Relaxed structures: F-43m TiCoSb(100) on Fd-3m Si(100)

4 cells of TiCoSb(100) on 5 of Si(100), with [011] along [01-3]; the film is strained by +4.0% and +4.0% in the plane and −1.7% along its normal. The learned potential PET-MAD placed the film on the substrate, for up to three pairs of terminations. DFT then relaxed up to 6 Å on each side of the interface, with the rest of the substrate held and the rest of the film rigid, and the same atoms of each slab alone.

The strained slab of F-43m TiCoSb(100) alone (32 Co, 32 Sb and 32 Ti atoms), relaxed in r2SCAN+rVV10:
96
Lattice="3.8403 7.6806 0 -7.6806 3.8403 0 0 0 35.84" pbc="T T F"
Co -3.913 6.181 6.9
Co 1.852 8.109 6.899
Sb 1.707 3.445 7.782
Sb -1.793 5.194 7.781
Sb -0.214 9.203 7.782
Sb -3.713 10.953 7.781
Ti -1.092 2.221 8.014
Ti -4.749 4.507 7.993
Ti 1.01 6.424 7.995
Ti -3.009 7.986 8.015
Co -2.912 3.351 9.35
Co -6.777 5.284 9.349
Co -1.017 7.204 9.35
Co -4.832 9.112 9.35
Ti -1.979 5.283 10.713
Ti -5.791 7.19 10.713
Ti -0.031 9.111 10.713
Ti -3.898 11.044 10.713
Sb -1 2.406 10.792
Sb -4.849 4.308 10.781
Sb 0.911 6.228 10.782
Sb -2.92 8.166 10.793
Co -0.045 4.317 12.18
Co -3.885 6.237 12.18
Co 1.876 8.158 12.18
Co -1.965 10.078 12.18
Ti -1.005 2.397 13.615
Ti -4.845 4.317 13.615
Sb -1.965 5.277 13.615
Ti 0.915 6.237 13.615
Sb -5.805 7.197 13.615
Ti -2.925 8.158 13.615
Sb -0.045 9.118 13.615
Sb -3.885 11.038 13.615
Co -2.925 3.357 15.05
Co -6.765 5.277 15.05
Co -1.005 7.197 15.05
Co -4.845 9.118 15.05
Sb -1.005 2.397 16.485
Sb -4.845 4.317 16.485
Ti -1.965 5.277 16.485
Sb 0.915 6.237 16.485
Ti -5.805 7.197 16.485
Sb -2.925 8.158 16.485
Ti -0.045 9.118 16.485
Ti -3.885 11.038 16.485
Co -0.045 4.317 17.919
Co -3.885 6.237 17.919
Co 1.876 8.158 17.919
Co -1.965 10.078 17.919
Ti -1.005 2.397 19.354
Ti -4.845 4.317 19.354
Sb -1.965 5.277 19.354
Ti 0.915 6.237 19.354
Sb -5.805 7.197 19.354
Ti -2.925 8.158 19.354
Sb -0.045 9.118 19.354
Sb -3.885 11.038 19.354
Co -2.925 3.357 20.789
Co -6.765 5.277 20.789
Co -1.005 7.197 20.789
Co -4.845 9.118 20.789
Sb -1.005 2.397 22.224
Sb -4.845 4.317 22.224
Ti -1.965 5.277 22.224
Sb 0.915 6.237 22.224
Ti -5.805 7.197 22.224
Sb -2.925 8.158 22.224
Ti -0.045 9.118 22.224
Ti -3.885 11.038 22.224
Co -0.045 4.317 23.659
Co -3.885 6.237 23.659
Co 1.876 8.158 23.659
Co -1.965 10.078 23.659
Ti -1.007 2.394 25.127
Ti -4.846 4.316 25.126
Sb -1.963 5.273 25.052
Ti 0.914 6.236 25.126
Sb -5.81 7.197 25.054
Ti -2.927 8.154 25.127
Sb -0.05 9.117 25.054
Sb -3.883 11.034 25.052
Co -2.929 3.358 26.501
Co -6.772 5.277 26.502
Co -1.012 7.197 26.502
Co -4.85 9.118 26.501
Ti 1.679 3.452 27.827
Ti -1.779 5.179 27.823
Ti -0.242 9.212 27.827
Ti -3.699 10.94 27.823
Sb -1.096 2.229 28.06
Sb -4.768 4.487 28.06
Sb 0.993 6.407 28.06
Sb -3.016 7.99 28.06
Co -0.041 4.312 29.009
Co -1.961 10.073 29.009
